Relaxed point defects in CdZn4Te4Se (Imm2)

Each is one defect in a periodic cell, named by the atoms that it adds and removes. Nearby atoms may have rearranged, and its site needn't be the most stable one. Unless it was free, the lattice is the bulk crystal's, which may come from another functional.

Rh in place of one Cd atom (Cd4RhSe5Te20Zn20, charge -2, atomic moments summing to 0.9 μB), relaxed in HSE06:
50
Lattice="-8.6075 0 6.0972 2.1519 10.7086 3.0486 -4.3038 0 -12.1944" pbc="T T T"
Te -4.305 1.99 -10.527
Zn -6.38 2.081 -8.987
Se -6.468 0.005 -7.629
Te -2.176 8.762 -7.534
Te -6.473 4.232 -7.396
Cd -8.684 0.018 -6.152
Zn -8.632 4.365 -5.871
Zn -4.312 4.363 -5.884
Zn -4.222 8.652 -5.95
Te -4.312 2.204 -4.352
Te -8.638 6.509 -4.351
Te -4.318 6.495 -4.351
Te -8.646 2.211 -4.35
Cd -2.171 10.705 -3.05
Zn -10.86 2.115 -2.867
Zn -6.49 2.065 -2.864
Zn -2.164 1.966 -2.805
Zn -2.163 6.321 -2.824
Zn -6.485 6.384 -2.839
Zn -10.784 6.522 -2.761
Se -10.77 0.013 -1.536
Te -6.476 4.227 -1.311
Te -2.128 4.186 -1.3
Te -10.767 4.289 -1.313
Te -6.504 8.525 -1.308
Te -2.176 8.482 -1.312
Zn -8.73 8.651 0.148
Zn -8.635 4.337 0.229
Zn -4.298 4.322 0.202
Zn -4.345 8.637 0.182
Zn -0.026 8.67 0.229
Zn 0.009 4.211 0.309
Se -4.33 10.703 1.521
Se 0.083 10.662 1.582
Te -4.29 2.189 1.733
Te -8.617 6.49 1.744
Te -4.311 6.474 1.733
Te 0.008 6.453 1.725
Te -8.61 2.198 1.768
Cd -2.093 10.701 2.999
Cd -6.485 10.703 3.079
Zn -6.426 1.994 3.273
Zn -6.468 6.353 3.28
Zn -2.138 6.376 3.258
Te -6.477 4.201 4.789
Te -6.459 8.494 4.81
Te -2.135 8.508 4.784
Rh -8.618 0.062 6.023
Zn -4.279 8.714 6.313
Se -4.409 10.702 7.672

Rh in place of one Cd atom (Cd4RhSe5Te20Zn20, charge +3), loosely relaxed in HSE06:
50
Lattice="-8.6075 0 6.0972 2.1519 10.7086 3.0486 -4.3038 0 -12.1944" pbc="T T T"
Te -4.369 1.969 -10.62
Zn -6.553 2.022 -8.941
Te -2.143 8.664 -7.537
Te -6.389 4.192 -7.441
Cd -4.305 0.004 -6.065
Zn -8.589 4.322 -5.955
Zn -4.261 4.328 -5.875
Zn -4.366 8.654 -5.892
Se -4.32 10.693 -4.573
Te -8.594 2.216 -4.401
Te -8.555 6.46 -4.398
Te -4.23 6.489 -4.394
Te -4.256 2.187 -4.324
Zn -10.738 6.351 -2.955
Rh -10.715 10.663 -3.015
Cd -6.49 10.701 -3.018
Zn -10.716 2.045 -2.905
Zn -6.441 2.072 -2.864
Zn -6.407 6.365 -2.874
Zn -2.097 2.138 -2.842
Zn -2.12 6.435 -2.811
Se -10.785 0.015 -1.554
Se -6.411 0.008 -1.543
Te -10.783 4.241 -1.388
Te -6.447 4.229 -1.354
Se -1.866 0.037 -1.346
Te -2.192 4.25 -1.299
Te -6.425 8.485 -1.336
Te -2.095 8.544 -1.242
Cd -8.59 0.015 -0.039
Cd -4.322 0.008 0.053
Zn -0.023 4.335 0.119
Zn -8.605 4.359 0.117
Zn -4.357 4.374 0.221
Zn -4.288 8.646 0.199
Zn 0.075 8.608 0.239
Zn -8.537 8.686 0.181
Te -8.626 2.216 1.69
Te -8.664 6.478 1.657
Te -4.326 6.495 1.737
Te -4.366 2.204 1.765
Te -0.03 6.425 1.75
Zn -6.556 2.12 3.246
Zn -6.502 6.394 3.192
Zn -2.205 6.334 3.256
Te -6.475 8.523 4.747
Te -6.467 4.256 4.762
Te -2.18 8.502 4.8
Zn -4.382 8.583 6.277
Se -4.551 10.697 7.702

Rh in place of one Cd atom (Cd4RhSe5Te20Zn20, charge -3), relaxed in HSE06:
50
Lattice="-8.6075 0 6.0972 2.1519 10.7086 3.0486 -4.3038 0 -12.1944" pbc="T T T"
Te -4.326 2.001 -10.601
Zn -6.357 2.106 -9.017
Se -6.465 0.014 -7.664
Te -2.146 8.748 -7.564
Te -6.478 4.256 -7.402
Cd -8.711 -0.001 -6.218
Zn -4.182 8.651 -5.983
Zn -8.636 4.367 -5.862
Zn -4.32 4.369 -5.889
Te -8.666 2.186 -4.372
Te -4.341 2.204 -4.37
Te -4.315 6.499 -4.351
Te -8.648 6.511 -4.348
Cd -2.18 10.704 -3.074
Zn -10.905 2.089 -2.902
Zn -6.516 2.051 -2.882
Zn -2.19 1.98 -2.799
Zn -2.166 6.331 -2.813
Zn -6.487 6.38 -2.846
Zn -10.774 6.489 -2.705
Se -1.969 0.021 -1.424
Te -10.765 4.23 -1.302
Te -6.483 4.217 -1.317
Te -2.125 4.199 -1.292
Te -6.511 8.526 -1.322
Te -2.161 8.502 -1.303
Cd -4.198 0.011 -0.094
Rh -0.014 0.034 -0.007
Zn -8.747 8.606 0.149
Zn -8.632 4.308 0.246
Zn -4.298 4.313 0.201
Zn -4.352 8.639 0.167
Zn 0.002 4.263 0.348
Zn -0.008 8.747 0.273
Se -8.622 10.699 1.493
Se -4.333 10.699 1.519
Te -4.296 2.184 1.733
Te -4.312 6.475 1.73
Te 0.036 6.511 1.742
Te -8.606 2.183 1.791
Te -8.607 6.46 1.765
Cd -6.496 10.701 3.076
Zn -2.124 6.403 3.248
Zn -6.424 1.945 3.311
Zn -6.459 6.337 3.304
Te -6.482 4.185 4.802
Te -6.45 8.49 4.819
Te -2.122 8.535 4.773
Zn -4.258 8.741 6.325
Se -4.506 10.683 7.726

Fe in place of one Cd atom (Cd4FeSe5Te20Zn20, atomic moments summing to 3.7 μB), relaxed in r2SCAN+rVV10:
50
Lattice="-8.6075 0 6.0972 2.1519 10.7086 3.0486 -4.3038 0 -12.1944" pbc="T T T"
Te -4.309 2.087 -10.556
Zn -6.437 2.05 -8.986
Te -2.155 8.615 -7.5
Te -6.433 4.204 -7.428
Cd -8.665 0.005 -6.111
Zn -8.597 4.329 -5.916
Zn -4.288 4.328 -5.883
Zn -4.286 8.653 -5.938
Se -4.335 10.704 -4.595
Te -8.604 2.199 -4.368
Te -8.595 6.476 -4.383
Te -4.282 6.493 -4.39
Te -4.279 2.183 -4.344
Cd -2.165 10.707 -3.057
Zn -10.789 2.09 -2.899
Zn -6.449 2.065 -2.86
Zn -10.757 6.398 -2.865
Zn -6.439 6.377 -2.863
Zn -2.123 2.048 -2.832
Zn -2.148 6.38 -2.845
Se -10.765 0.021 -1.561
Te -10.769 4.247 -1.343
Te -6.453 4.232 -1.333
Te -2.163 4.229 -1.322
Te -6.454 8.509 -1.32
Te -2.139 8.516 -1.299
Cd -8.605 0.002 -0.014
Cd -4.252 0 -0.008
Zn -4.315 4.338 0.204
Zn -0.008 4.313 0.194
Zn -8.614 4.354 0.178
Zn -4.304 8.639 0.188
Zn 0.014 8.64 0.218
Zn -8.63 8.666 0.16
Se -4.274 10.706 1.505
Se 0.145 10.696 1.581
Te -8.607 2.212 1.716
Te -4.319 2.19 1.745
Te -8.627 6.5 1.697
Te -4.309 6.478 1.728
Te -0.011 6.454 1.732
Zn -6.477 6.378 3.224
Zn -6.478 2.059 3.257
Zn -2.165 6.365 3.262
Se -6.601 0.003 4.617
Te -6.459 4.237 4.768
Te -6.463 8.503 4.776
Te -2.166 8.513 4.793
Zn -4.326 8.658 6.306
Fe -6.447 10.701 9.119

Fe in place of one Cd atom (Cd4FeSe5Te20Zn20, charge +2, atomic moments summing to 3.7 μB), relaxed in r2SCAN+rVV10:
50
Lattice="-8.6075 0 6.0972 2.1519 10.7086 3.0486 -4.3038 0 -12.1944" pbc="T T T"
Te -4.313 2.06 -10.582
Zn -6.461 2.046 -8.976
Te -2.159 8.631 -7.522
Te -6.417 4.2 -7.433
Cd -8.637 0.002 -6.098
Cd -4.306 0.001 -6.099
Zn -8.585 4.324 -5.941
Zn -4.282 4.318 -5.888
Zn -4.321 8.66 -5.928
Se -4.323 10.702 -4.589
Te -8.595 2.199 -4.378
Te -8.58 6.452 -4.383
Te -4.265 6.485 -4.397
Te -4.273 2.173 -4.33
Zn -10.755 2.08 -2.905
Zn -6.446 2.074 -2.863
Zn -10.745 6.38 -2.903
Zn -6.42 6.387 -2.875
Zn -2.119 2.073 -2.83
Zn -2.141 6.4 -2.848
Se -10.77 0.018 -1.563
Se -6.425 0.003 -1.543
Te -10.777 4.243 -1.353
Te -6.448 4.242 -1.335
Te -2.18 4.239 -1.313
Te -6.44 8.505 -1.316
Te -2.129 8.526 -1.276
Cd -8.602 0.009 -0.028
Cd -4.285 -0.001 0.013
Zn -0.013 4.332 0.147
Zn -8.612 4.348 0.151
Zn -4.33 4.341 0.214
Zn -4.297 8.646 0.194
Zn 0.025 8.612 0.22
Zn -8.602 8.677 0.154
Se 0.171 10.691 1.634
Te -8.619 2.205 1.716
Te -0.02 6.429 1.746
Te -8.636 6.492 1.682
Te -4.317 6.477 1.739
Te -4.33 2.183 1.762
Zn -6.488 6.394 3.215
Zn -6.502 2.095 3.253
Zn -2.179 6.37 3.266
Se -6.624 0.001 4.652
Te -6.457 4.253 4.772
Te -6.472 8.517 4.779
Te -2.185 8.513 4.812
Zn -4.352 8.629 6.309
Fe -6.446 10.697 9.124

Fe in place of one Cd atom (Cd4FeSe5Te20Zn20, charge -2, atomic moments summing to 2.2 μB), loosely relaxed in r2SCAN+rVV10:
50
Lattice="-8.6075 0 6.0972 2.1519 10.7086 3.0486 -4.3038 0 -12.1944" pbc="T T T"
Te -4.316 2.03 -10.636
Zn -6.373 2.054 -9.023
Te -2.148 8.696 -7.592
Te -6.425 4.208 -7.43
Cd -8.68 0.008 -6.188
Cd -4.299 0.001 -6.138
Zn -4.21 8.659 -5.983
Zn -8.59 4.324 -5.907
Zn -4.277 4.345 -5.88
Se -4.314 10.707 -4.62
Te -8.616 2.187 -4.374
Te -4.29 2.193 -4.353
Te -8.606 6.473 -4.379
Te -4.272 6.503 -4.383
Zn -10.848 2.097 -2.932
Zn -6.465 2.06 -2.861
Zn -6.442 6.4 -2.861
Zn -2.146 2.03 -2.815
Zn -10.751 6.438 -2.789
Zn -2.14 6.36 -2.827
Se -10.742 0.024 -1.581
Te -10.759 4.239 -1.332
Te -6.458 4.241 -1.332
Te -2.161 4.221 -1.295
Te -6.474 8.529 -1.322
Te -2.145 8.512 -1.301
Fe -0.037 0.013 -0.09
Cd -8.611 0 -0.012
Zn -8.697 8.663 0.133
Zn -8.616 4.333 0.206
Zn -4.32 4.311 0.224
Zn -4.322 8.638 0.181
Zn -0.001 8.661 0.238
Zn 0.001 4.284 0.255
Se -4.28 10.7 1.507
Se 0.152 10.701 1.581
Te -8.607 2.198 1.745
Te -8.619 6.499 1.713
Te -4.317 6.47 1.736
Te 0.005 6.462 1.75
Te -4.309 2.172 1.765
Cd -2.076 10.7 3.011
Zn -6.464 2.017 3.296
Zn -6.478 6.369 3.26
Zn -2.155 6.381 3.268
Te -6.452 4.226 4.784
Te -6.457 8.5 4.797
Te -2.151 8.515 4.806
Zn -4.309 8.692 6.334
Se -4.503 10.705 7.701

Fe in place of one Cd atom (Cd4FeSe5Te20Zn20, charge -1, atomic moments summing to 2.8 μB), relaxed in r2SCAN+rVV10:
50
Lattice="-8.6075 0 6.0972 2.1519 10.7086 3.0486 -4.3038 0 -12.1944" pbc="T T T"
Te -4.299 2.067 -10.58
Zn -6.395 2.054 -9.009
Te -2.159 8.653 -7.537
Te -6.436 4.21 -7.435
Cd -8.69 0.001 -6.148
Cd -4.317 0 -6.117
Zn -4.251 8.658 -5.96
Zn -8.598 4.327 -5.912
Zn -4.291 4.335 -5.888
Se -4.33 10.708 -4.598
Te -8.605 2.188 -4.37
Te -4.282 2.186 -4.35
Te -8.612 6.472 -4.377
Te -4.286 6.498 -4.388
Zn -10.815 2.09 -2.914
Zn -6.452 2.061 -2.863
Zn -6.451 6.384 -2.868
Zn -2.134 2.018 -2.816
Zn -10.765 6.43 -2.813
Zn -2.147 6.371 -2.846
Se -10.761 0.015 -1.566
Te -10.767 4.237 -1.34
Te -6.452 4.233 -1.331
Te -2.151 4.225 -1.321
Te -6.462 8.513 -1.319
Te -2.139 8.515 -1.304
Cd -8.612 0 -0.009
Cd -4.223 0.001 -0.033
Zn -8.678 8.663 0.132
Zn -8.618 4.341 0.189
Zn -4.303 4.324 0.205
Zn -0.006 4.296 0.247
Zn -4.31 8.639 0.183
Zn 0.012 8.674 0.231
Se -4.282 10.704 1.508
Se 0.157 10.699 1.594
Te -8.61 2.205 1.724
Te -8.617 6.501 1.699
Te -4.308 6.475 1.728
Te 0.001 6.473 1.735
Te -4.314 2.185 1.75
Zn -6.473 6.363 3.243
Zn -6.473 2.029 3.27
Zn -2.151 6.383 3.261
Te -6.464 4.224 4.778
Te -6.461 8.499 4.777
Te -2.163 8.52 4.798
Fe -8.606 0.01 6.067
Zn -4.321 8.676 6.321
Se -4.463 10.706 7.675

Fe in place of one Cd atom (Cd4FeSe5Te20Zn20, charge +1, atomic moments summing to 4.4 μB), relaxed in r2SCAN+rVV10:
50
Lattice="-8.6075 0 6.0972 2.1519 10.7086 3.0486 -4.3038 0 -12.1944" pbc="T T T"
Te -4.309 2.066 -10.579
Zn -6.461 2.045 -8.971
Te -2.162 8.634 -7.526
Te -6.419 4.197 -7.43
Cd -8.639 0.001 -6.092
Cd -4.31 0.002 -6.092
Zn -8.59 4.326 -5.927
Zn -4.283 4.325 -5.877
Zn -4.324 8.659 -5.923
Se -4.323 10.705 -4.593
Te -8.595 2.203 -4.379
Te -8.58 6.465 -4.384
Te -4.265 6.496 -4.396
Te -4.27 2.18 -4.333
Zn -10.753 2.079 -2.895
Zn -6.446 2.069 -2.859
Zn -10.745 6.382 -2.891
Zn -6.423 6.375 -2.866
Zn -2.114 2.066 -2.833
Zn -2.141 6.391 -2.84
Se -10.773 0.019 -1.566
Se -6.424 0 -1.549
Te -10.776 4.245 -1.352
Te -6.448 4.233 -1.337
Te -2.176 4.23 -1.315
Te -6.444 8.504 -1.326
Te -2.134 8.524 -1.288
Cd -8.602 0.007 -0.028
Cd -4.283 0.001 0.01
Zn -4.329 4.346 0.216
Zn -0.013 4.327 0.166
Zn -8.61 4.356 0.161
Zn -4.301 8.641 0.194
Zn 0.023 8.603 0.208
Zn -8.605 8.676 0.155
Se 0.171 10.687 1.619
Te -8.612 2.21 1.709
Te -0.019 6.441 1.746
Te -8.639 6.504 1.68
Te -4.315 6.485 1.735
Te -4.327 2.19 1.757
Zn -6.488 6.387 3.215
Zn -6.498 2.09 3.254
Zn -2.181 6.357 3.27
Se -6.621 0 4.645
Te -6.458 4.249 4.769
Te -6.469 8.516 4.766
Te -2.183 8.511 4.8
Zn -4.352 8.625 6.306
Fe -6.448 10.701 9.118

Fe in place of one Cd atom (Cd4FeSe5Te20Zn20, charge +1, atomic moments summing to 4.5 μB), loosely relaxed in HSE06:
50
Lattice="-8.6075 0 6.0972 2.1519 10.7086 3.0486 -4.3038 0 -12.1944" pbc="T T T"
Te -4.313 2.059 -10.572
Zn -6.474 2.045 -8.975
Te -2.152 8.639 -7.526
Te -6.416 4.192 -7.43
Cd -8.628 0.004 -6.082
Cd -4.311 0 -6.082
Zn -8.594 4.34 -5.936
Zn -4.277 4.332 -5.885
Zn -4.323 8.656 -5.93
Se -4.318 10.702 -4.588
Te -8.594 2.226 -4.377
Te -8.585 6.463 -4.377
Te -4.271 6.499 -4.399
Te -4.271 2.193 -4.337
Zn -10.75 2.075 -2.891
Zn -6.444 2.072 -2.859
Zn -10.754 6.379 -2.9
Zn -6.424 6.365 -2.869
Zn -2.11 2.082 -2.836
Zn -2.143 6.381 -2.841
Se -10.775 0.017 -1.555
Se -6.426 -0.001 -1.537
Te -10.766 4.248 -1.362
Te -6.454 4.229 -1.338
Te -2.168 4.232 -1.313
Te -6.445 8.495 -1.329
Te -2.127 8.508 -1.285
Cd -8.604 0.011 -0.02
Cd -4.293 0 0.025
Zn -4.327 4.348 0.209
Zn -0.01 4.326 0.16
Zn -8.61 4.359 0.164
Zn -4.298 8.638 0.193
Zn 0.029 8.604 0.212
Zn -8.599 8.672 0.16
Se 0.152 10.698 1.625
Te -8.609 2.217 1.713
Te -0.025 6.438 1.734
Te -8.635 6.5 1.688
Te -4.307 6.484 1.727
Te -4.335 2.2 1.751
Zn -6.48 6.381 3.21
Zn -6.5 2.093 3.253
Zn -2.179 6.351 3.267
Te -6.465 4.248 4.76
Te -6.47 8.51 4.762
Te -2.187 8.503 4.8
Zn -4.356 8.618 6.305
Se -4.457 10.707 7.703
Fe -6.453 10.704 9.11

Fe in place of one Cd atom (Cd4FeSe5Te20Zn20, atomic moments summing to 3.7 μB), loosely relaxed in HSE06:
50
Lattice="-8.6075 0 6.0972 2.1519 10.7086 3.0486 -4.3038 0 -12.1944" pbc="T T T"
Te -4.307 2.101 -10.536
Zn -6.442 2.056 -8.986
Te -2.155 8.605 -7.493
Te -6.433 4.2 -7.426
Cd -8.651 0.008 -6.103
Cd -4.319 0.001 -6.098
Zn -8.599 4.342 -5.921
Zn -4.287 4.34 -5.893
Zn -4.29 8.647 -5.939
Se -4.327 10.703 -4.591
Te -8.606 2.218 -4.37
Te -4.285 2.198 -4.353
Te -8.601 6.47 -4.374
Te -4.289 6.495 -4.385
Zn -10.782 2.081 -2.891
Zn -6.452 2.068 -2.862
Zn -10.76 6.398 -2.858
Zn -6.443 6.371 -2.864
Zn -2.127 2.056 -2.839
Zn -2.148 6.369 -2.846
Se -10.77 0.01 -1.551
Te -10.763 4.241 -1.352
Te -6.456 4.229 -1.336
Te -2.154 4.225 -1.319
Te -6.455 8.505 -1.325
Te -2.135 8.507 -1.304
Cd -8.609 0.008 -0.007
Cd -4.264 -0.001 0.004
Zn -4.313 4.343 0.2
Zn -0.005 4.313 0.201
Zn -8.614 4.359 0.175
Zn -4.302 8.64 0.184
Zn 0.019 8.636 0.211
Zn -8.631 8.658 0.157
Se -4.28 10.705 1.516
Se 0.108 10.699 1.574
Te -8.606 2.221 1.719
Te -4.32 2.202 1.741
Te -8.618 6.496 1.706
Te -4.302 6.484 1.725
Te -0.01 6.459 1.727
Zn -6.468 6.366 3.228
Zn -6.477 2.067 3.252
Zn -2.16 6.356 3.26
Te -6.464 4.232 4.769
Te -6.461 8.502 4.764
Te -2.171 8.502 4.79
Fe -8.602 0.001 6.062
Zn -4.329 8.642 6.301
Se -4.414 10.707 7.657

Fe in place of one Cd atom (Cd4FeSe5Te20Zn20, charge -1, atomic moments summing to 2.8 μB), relaxed in HSE06:
50
Lattice="-8.6075 0 6.0972 2.1519 10.7086 3.0486 -4.3038 0 -12.1944" pbc="T T T"
Te -4.308 2.072 -10.568
Zn -6.4 2.064 -9.009
Te -2.152 8.641 -7.519
Te -6.44 4.21 -7.427
Cd -8.679 0.004 -6.145
Cd -4.319 0.001 -6.109
Zn -4.25 8.649 -5.963
Zn -8.604 4.339 -5.913
Zn -4.291 4.346 -5.899
Se -4.322 10.707 -4.599
Te -8.613 2.203 -4.371
Te -4.29 2.202 -4.357
Te -8.613 6.475 -4.374
Te -4.296 6.497 -4.385
Zn -10.822 2.086 -2.912
Zn -6.459 2.063 -2.867
Zn -6.454 6.379 -2.866
Zn -2.136 2.026 -2.822
Zn -10.765 6.433 -2.812
Zn -2.152 6.359 -2.846
Se -10.767 0.008 -1.56
Se -2.03 0 -1.463
Te -10.761 4.238 -1.35
Te -6.455 4.228 -1.335
Te -2.139 4.221 -1.318
Te -6.465 8.514 -1.327
Te -2.137 8.503 -1.307
Cd -8.616 0.003 -0.001
Zn -8.672 8.648 0.137
Zn -8.617 4.348 0.184
Zn -4.3 4.332 0.198
Zn -4.311 8.64 0.178
Zn 0.012 8.678 0.23
Zn -0.001 4.293 0.252
Se -4.285 10.703 1.519
Te -8.599 2.218 1.731
Te -4.31 2.197 1.737
Te -8.615 6.49 1.712
Te -4.3 6.48 1.724
Te 0 6.476 1.726
Cd -2.077 10.707 3.026
Zn -6.465 6.357 3.242
Zn -6.459 2.025 3.269
Zn -2.146 6.373 3.259
Te -6.469 4.219 4.772
Te -6.459 8.495 4.776
Te -2.165 8.509 4.794
Fe -8.61 0.005 6.066
Zn -4.317 8.676 6.32
Se -4.432 10.704 7.675

Fe in place of one Cd atom (Cd4FeSe5Te20Zn20, charge +2, atomic moments summing to 3.8 μB), loosely relaxed in HSE06:
50
Lattice="-8.6075 0 6.0972 2.1519 10.7086 3.0486 -4.3038 0 -12.1944" pbc="T T T"
Te -4.312 2.066 -10.568
Zn -6.477 2.043 -8.976
Te -2.151 8.624 -7.516
Te -6.413 4.196 -7.435
Cd -8.625 0.002 -6.084
Cd -4.308 0 -6.093
Zn -8.587 4.334 -5.953
Zn -4.275 4.324 -5.893
Zn -4.321 8.656 -5.93
Se -4.322 10.698 -4.579
Te -8.595 2.212 -4.379
Te -8.581 6.447 -4.385
Te -4.266 6.486 -4.397
Te -4.276 2.176 -4.333
Zn -10.748 2.076 -2.896
Zn -6.448 2.077 -2.865
Zn -10.751 6.377 -2.913
Zn -6.423 6.38 -2.88
Zn -2.116 2.088 -2.835
Zn -2.138 6.399 -2.847
Se -10.769 0.014 -1.548
Se -6.425 0.001 -1.536
Te -10.772 4.248 -1.362
Te -6.453 4.242 -1.337
Te -2.175 4.246 -1.313
Te -6.439 8.498 -1.316
Te -2.124 8.523 -1.272
Cd -8.599 0.01 -0.024
Zn -0.01 4.338 0.148
Zn -8.612 4.347 0.152
Zn -4.328 4.342 0.206
Zn -4.294 8.642 0.192
Zn 0.032 8.607 0.22
Zn -8.594 8.675 0.161
Se 0.148 10.696 1.632
Te -8.615 2.204 1.715
Te -0.027 6.427 1.744
Te -8.637 6.488 1.68
Te -4.314 6.473 1.733
Te -4.341 2.187 1.758
Cd -2.144 10.706 3.075
Zn -6.488 6.397 3.203
Zn -6.505 2.098 3.255
Zn -2.181 6.364 3.265
Te -6.46 4.261 4.764
Te -6.47 8.516 4.773
Te -2.187 8.505 4.813
Zn -4.354 8.624 6.305
Se -4.455 10.707 7.709
Fe -6.452 10.699 9.114

Y in place of one Cd atom (Cd4Se5Te20YZn20, charge -1), relaxed in r2SCAN+rVV10:
50
Lattice="-8.6075 0 6.0972 2.1519 10.7086 3.0486 -4.3038 0 -12.1944" pbc="T T T"
Te -4.317 2.165 -10.416
Zn -6.524 2.06 -8.98
Se -6.441 0.003 -7.656
Te -6.511 4.2 -7.436
Te -2.217 4.262 -7.414
Te -2.213 8.513 -7.394
Cd -8.538 0.003 -6.065
Cd -4.337 0.183 -6.017
Zn -4.389 4.238 -5.861
Zn -8.669 4.324 -5.929
Zn -4.383 8.639 -5.903
Te -8.643 2.207 -4.364
Te -8.651 6.46 -4.376
Te -4.372 6.471 -4.431
Te -4.137 2.255 -4.237
Zn -6.389 2.096 -2.983
Zn -6.474 6.368 -2.866
Zn -2.222 6.422 -2.925
Zn -10.773 2.095 -2.808
Zn -10.813 6.376 -2.846
Zn -0.791 2.172 -1.875
Se -6.533 0.024 -1.611
Se -10.822 0.002 -1.542
Te -6.494 4.228 -1.368
Te -2.246 4.344 -1.363
Te -2.234 8.534 -1.406
Te -6.502 8.495 -1.317
Cd -8.652 0.014 -0.027
Zn -8.632 4.388 0.132
Zn -0.095 4.252 0.158
Zn -4.361 4.369 0.17
Zn -0.138 8.494 0.161
Zn -4.326 8.648 0.171
Zn -8.656 8.658 0.195
Se -0.222 10.58 1.354
Te -8.689 2.257 1.607
Te -4.34 2.214 1.681
Te -0.023 6.388 1.715
Te -8.636 6.499 1.703
Te -4.341 6.493 1.715
Cd -2.244 10.701 3.006
Zn -6.581 2.107 3.143
Zn -2.176 6.318 3.213
Zn -6.488 6.392 3.234
Te -6.502 4.241 4.744
Te -2.174 8.466 4.72
Te -6.524 8.513 4.779
Y -8.609 0.007 5.748
Zn -4.316 8.533 6.197
Se -4.08 10.656 7.421

Y in place of one Cd atom (Cd4Se5Te20YZn20, charge -3), loosely relaxed in r2SCAN+rVV10:
50
Lattice="-8.6075 0 6.0972 2.1519 10.7086 3.0486 -4.3038 0 -12.1944" pbc="T T T"
Te -4.348 2.168 -10.532
Zn -6.515 1.97 -9.035
Se -6.659 0.038 -7.562
Te -2.217 4.312 -7.463
Te -6.421 4.168 -7.433
Te -2.216 8.543 -7.393
Cd -4.458 0.207 -6.19
Zn -8.566 4.38 -5.915
Zn -4.321 4.25 -5.829
Zn -4.342 8.756 -5.847
Cd -9.92 0.054 -5.188
Te -4.301 6.494 -4.423
Te -8.61 6.552 -4.389
Te -4.074 2.189 -4.279
Te -8.505 2.353 -4.284
Zn -6.283 2.112 -2.95
Zn -10.786 2.16 -2.928
Zn -10.784 6.443 -2.853
Zn -6.416 6.414 -2.876
Zn -2.153 6.384 -2.902
Zn -0.931 1.996 -1.991
Se -10.84 0.02 -1.637
Se -6.442 0.014 -1.61
Te -6.374 4.271 -1.375
Te -2.132 4.277 -1.358
Te -2.155 8.572 -1.439
Te -6.332 8.444 -1.247
Cd -8.652 0.055 -0.156
Zn -8.593 4.438 0.012
Cd -4.39 0.083 0.1
Zn -8.595 8.625 0.116
Zn -0.08 8.662 0.132
Zn -4.245 4.32 0.199
Zn -0.006 4.359 0.212
Zn -4.197 8.609 0.212
Te -8.72 2.296 1.444
Se -0.118 10.595 1.576
Te -8.598 6.474 1.689
Te 0.023 6.51 1.682
Te -4.421 2.29 1.772
Te -4.24 6.465 1.752
Zn -2.079 6.28 3.239
Zn -6.448 6.362 3.21
Zn -7.133 1.996 3.544
Te -2.098 8.424 4.695
Te -6.519 8.547 4.684
Te -6.434 4.279 4.785
Zn -4.308 8.562 6.075
Se -3.799 10.647 7.139
Y -6.05 10.624 8.675

Y in place of one Cd atom (Cd4Se5Te20YZn20, charge -2, atomic moments summing to 0.5 μB), relaxed in r2SCAN+rVV10:
50
Lattice="-8.6075 0 6.0972 2.1519 10.7086 3.0486 -4.3038 0 -12.1944" pbc="T T T"
Te -4.361 2.175 -10.535
Zn -6.566 2.071 -9.094
Se -6.443 0.034 -7.676
Te -2.217 4.281 -7.474
Te -6.469 4.181 -7.444
Te -2.196 8.513 -7.395
Cd -4.332 0.177 -6.073
Cd -8.508 0.018 -5.981
Zn -4.346 4.242 -5.872
Zn -8.63 4.311 -5.949
Zn -4.381 8.665 -5.907
Se -8.182 10.603 -4.827
Te -8.642 6.446 -4.392
Te -4.334 6.473 -4.438
Te -8.635 2.239 -4.329
Te -4.136 2.233 -4.25
Zn -6.379 2.097 -2.978
Zn -10.863 2.11 -2.883
Zn -10.818 6.408 -2.875
Zn -6.455 6.357 -2.898
Zn -2.185 6.361 -2.918
Zn -1.068 1.972 -1.987
Se -10.818 0.009 -1.599
Te -6.434 4.235 -1.379
Te -2.199 8.519 -1.428
Te -2.191 4.274 -1.337
Te -6.458 8.452 -1.305
Cd -8.627 0.045 -0.102
Cd -4.423 0.122 0.049
Zn -8.626 4.4 0.048
Zn -0.102 8.611 0.123
Zn -4.312 4.272 0.219
Zn -0.05 4.386 0.204
Zn -8.638 8.643 0.179
Zn -4.285 8.604 0.17
Se -4.337 10.707 1.402
Te -8.735 2.28 1.492
Se -0.147 10.555 1.556
Te -8.621 6.478 1.681
Te -4.308 6.467 1.719
Te -0.038 6.499 1.714
Te -4.501 2.246 1.811
Zn -2.168 6.323 3.242
Zn -6.479 6.41 3.222
Zn -7.275 2 3.712
Te -2.168 8.477 4.706
Te -6.507 8.554 4.742
Te -6.493 4.309 4.772
Zn -4.313 8.512 6.183
Y -6.193 10.682 8.785

Y in place of one Cd atom (Cd4Se5Te20YZn20, atomic moments summing to 0.5 μB), loosely relaxed in r2SCAN+rVV10:
50
Lattice="-8.6075 0 6.0972 2.1519 10.7086 3.0486 -4.3038 0 -12.1944" pbc="T T T"
Te -4.291 2.115 -10.472
Zn -6.439 2.066 -8.956
Te -6.471 4.218 -7.435
Te -2.146 8.573 -7.438
Cd -4.294 0.01 -6.085
Zn -8.607 4.332 -5.904
Zn -4.324 4.373 -5.928
Zn -4.286 8.643 -5.915
Se -4.282 10.706 -4.603
Te -4.324 2.245 -4.397
Te -8.611 6.458 -4.361
Te -4.313 6.486 -4.386
Te -8.614 2.213 -4.347
Cd -6.365 10.705 -2.985
Zn -6.451 2.082 -2.861
Zn -2.187 2.139 -2.891
Zn -2.164 6.338 -2.874
Zn -6.452 6.353 -2.853
Zn -10.772 2.095 -2.836
Zn -10.755 6.4 -2.813
Se -10.767 0.011 -1.547
Te -2.188 8.472 -1.359
Te -10.76 4.243 -1.308
Te -6.455 4.223 -1.313
Te -2.15 4.235 -1.312
Te -6.469 8.479 -1.303
Cd -8.637 0.009 0.003
Cd -4.442 0.005 0.062
Zn -0.053 8.53 0.147
Zn -0.008 4.273 0.242
Zn -8.609 4.358 0.203
Zn -4.301 4.381 0.188
Zn -8.629 8.643 0.206
Zn -4.309 8.624 0.183
Se -0.302 10.685 1.324
Se -4.356 10.706 1.474
Te -8.607 2.211 1.74
Te -4.273 2.243 1.711
Te 0.014 6.439 1.733
Te -8.608 6.487 1.736
Te -4.316 6.491 1.743
Zn -6.42 2.154 3.201
Zn -2.147 6.339 3.224
Zn -6.469 6.375 3.268
Se -6.21 0.001 4.391
Te -6.467 4.237 4.795
Te -6.462 8.515 4.799
Te -2.132 8.466 4.76
Y -8.644 0.005 5.648
Zn -4.277 8.557 6.258
